Relaxed structures from a DFT study of gaseous PtCl3; name: platinum trichloride

They can include metastable forms and fragments. An ion may have rearranged or come apart. Learned potentials proposed many of the starting structures.

The neutral form of PtCl3 (3 Cl and 1 Pt atoms, doublet), relaxed in ωB97X-D3(BJ):
4
pbc="F F F"
Pt 0.133 0.406 -0.205
Cl 1.056 1.19 1.623
Cl -0.384 -1.534 0.713
Cl -0.805 -0.062 -2.132

The cation of PtCl3 (3 Cl and 1 Pt atoms, charge +1, singlet), relaxed in ωB97X-D3(BJ):
4
pbc="F F F"
Pt 0 0 0
Cl 0.956 1.487 1.154
Cl -0.365 -1.907 0.829
Cl -0.591 0.42 -1.983

The anion of PtCl3 (3 Cl and 1 Pt atoms, charge -1, singlet), relaxed in ωB97X-D3(BJ):
4
pbc="F F F"
Pt -0.074 0.418 -0.085
Cl 0.943 1.238 1.791
Cl 0.309 -1.725 0.35
Cl -1.178 0.07 -2.056
